Relaxed structures: I4/mmm Hf3Te2(001) on R-3m LaCuO2(01-12)

5 cells of Hf3Te2(001) on 3 of LaCuO2(01-12), with [010] along [2-1-10]; the film is strained by +4.1% and −1.3% in the plane and −0.7% along its normal. The learned potential PET-MAD placed the film on the substrate, for up to three pairs of terminations. DFT then relaxed up to 6 Å on each side of the interface, with the rest of the substrate held and the rest of the film rigid, and the same atoms of each slab alone.

The interface (18 Cu, 30 Hf, 18 La, 36 O and 20 Te atoms), relaxed in r2SCAN+rVV10:
122
Lattice="3.8319 0 0 0 18.1618 0 0 0 48" pbc="T T F"
O 0.004 4.649 6.998
O 0.004 10.703 6.998
O 0.004 16.757 6.998
La 1.919 5.849 7.482
La 1.919 11.903 7.482
La 1.919 17.957 7.482
Cu 0.006 2.964 7.573
Cu 0.006 9.018 7.573
Cu 0.006 15.072 7.573
O 0.005 1.242 8.077
O 0.005 7.296 8.077
O 0.005 13.35 8.077
O 1.921 5.856 9.832
O 1.921 11.91 9.832
O 1.921 17.964 9.832
La 0 1.182 10.476
Cu 1.92 4.185 10.501
La 0 7.236 10.476
Cu 1.92 10.239 10.501
La 0 13.29 10.476
Cu 1.92 16.293 10.501
O 1.917 2.508 11.146
O 1.917 8.562 11.146
O 1.917 14.616 11.146
O 0 1.064 12.909
O 0 7.118 12.909
O 0 13.172 12.909
La 1.916 2.416 13.567
Cu 0 5.443 13.567
La 1.916 8.47 13.567
Cu 0 11.497 13.567
La 1.916 14.524 13.567
Cu 0 17.551 13.567
O 0 3.768 14.225
O 0 9.822 14.225
O 0 15.876 14.225
O 1.916 2.276 15.998
O 1.916 8.33 15.998
O 1.916 14.384 15.998
Cu 1.916 0.602 16.656
La 0 3.628 16.656
Cu 1.916 6.655 16.656
La 0 9.682 16.656
Cu 1.916 12.709 16.656
La 0 15.736 16.656
O 1.916 4.981 17.314
O 1.916 11.034 17.314
O 1.916 17.088 17.314
O 0 3.494 19.083
O 0 9.55 19.095
O 0 15.592 19.09
Cu 0 1.823 19.714
La 1.916 4.827 19.746
Cu 0 7.88 19.735
La 1.916 10.885 19.767
Cu 0 13.929 19.75
La 1.916 16.922 19.754
O 0 0.156 20.364
O 0 6.205 20.38
O 0 12.264 20.413
O 1.916 4.721 22.17
O 1.916 10.812 22.197
O 1.916 16.895 22.188
La 0 0.199 22.727
La 0 6.174 22.737
Cu 1.916 9.101 22.721
Cu 1.916 15.19 22.734
Cu 1.916 3.037 22.769
La 0 12.251 22.78
O 1.916 7.398 23.225
O 1.916 13.488 23.257
O 1.916 1.369 23.395
Te 3.83 3.342 26.022
Te 3.83 10.579 26.037
Te 3.83 6.969 26.122
Te 3.83 14.24 26.068
Te 3.83 17.825 26.116
Hf 1.914 1.531 27.338
Hf 1.914 5.133 27.403
Hf 1.914 8.785 27.382
Hf 1.914 12.417 27.369
Hf 1.914 16.016 27.409
Hf 3.83 3.312 29.055
Hf 3.83 6.963 29.081
Hf 3.83 10.603 29.055
Hf 3.83 14.21 29.071
Hf 3.83 17.877 29.074
Hf 1.914 1.512 30.765
Hf 1.914 5.144 30.765
Hf 1.914 8.776 30.765
Hf 1.914 12.409 30.765
Hf 1.914 16.041 30.765
Te 3.829 3.328 32.067
Te 3.829 6.96 32.067
Te 3.829 10.593 32.067
Te 3.829 14.225 32.067
Te 3.829 17.858 32.067
Te 1.913 1.511 35.149
Te 1.913 5.143 35.149
Te 1.913 8.776 35.149
Te 1.913 12.408 35.149
Te 1.913 16.04 35.149
Hf 3.829 3.327 36.452
Hf 3.829 6.959 36.452
Hf 3.829 10.592 36.452
Hf 3.829 14.224 36.452
Hf 3.829 17.857 36.452
Hf 1.918 1.51 38.131
Hf 1.918 5.142 38.131
Hf 1.918 8.774 38.131
Hf 1.918 12.407 38.131
Hf 1.918 16.039 38.131
Hf 0 3.326 39.8
Hf 0 6.958 39.8
Hf 0 10.591 39.8
Hf 0 14.223 39.8
Hf 0 17.855 39.8
Te 1.918 1.51 41.106
Te 1.918 5.142 41.106
Te 1.918 8.775 41.106
Te 1.918 12.407 41.106
Te 1.918 16.04 41.106

The strained slab of I4/mmm Hf3Te2(001) alone (30 Hf and 20 Te atoms), relaxed in r2SCAN+rVV10:
50
Lattice="3.8319 0 0 0 18.1618 0 0 0 28" pbc="T T F"
Te 3.828 3.323 6.459
Te 3.828 6.955 6.459
Te 3.828 10.588 6.459
Te 3.828 14.22 6.459
Te 3.828 17.852 6.459
Hf 1.913 1.507 7.782
Hf 1.913 5.139 7.782
Hf 1.913 8.772 7.782
Hf 1.913 12.404 7.782
Hf 1.913 16.036 7.782
Hf 3.829 3.323 9.457
Hf 3.829 6.955 9.457
Hf 3.829 10.588 9.457
Hf 3.829 14.22 9.457
Hf 3.829 17.852 9.457
Hf 1.912 1.507 11.157
Hf 1.912 5.139 11.157
Hf 1.912 8.772 11.157
Hf 1.912 12.404 11.157
Hf 1.912 16.037 11.157
Te 3.827 3.324 12.459
Te 3.827 6.956 12.459
Te 3.827 10.588 12.459
Te 3.827 14.221 12.459
Te 3.827 17.853 12.459
Te 1.911 1.506 15.541
Te 1.911 5.139 15.541
Te 1.911 8.771 15.541
Te 1.911 12.403 15.541
Te 1.911 16.036 15.541
Hf 3.827 3.323 16.843
Hf 3.827 6.955 16.843
Hf 3.827 10.587 16.843
Hf 3.827 14.22 16.843
Hf 3.827 17.852 16.843
Hf 1.916 1.505 18.523
Hf 1.916 5.137 18.523
Hf 1.916 8.77 18.523
Hf 1.916 12.402 18.523
Hf 1.916 16.034 18.523
Hf 3.83 3.321 20.192
Hf 3.83 6.954 20.192
Hf 3.83 10.586 20.192
Hf 3.83 14.219 20.192
Hf 3.83 17.851 20.192
Te 1.916 1.506 21.497
Te 1.916 5.138 21.497
Te 1.916 8.77 21.497
Te 1.916 12.403 21.497
Te 1.916 16.035 21.497
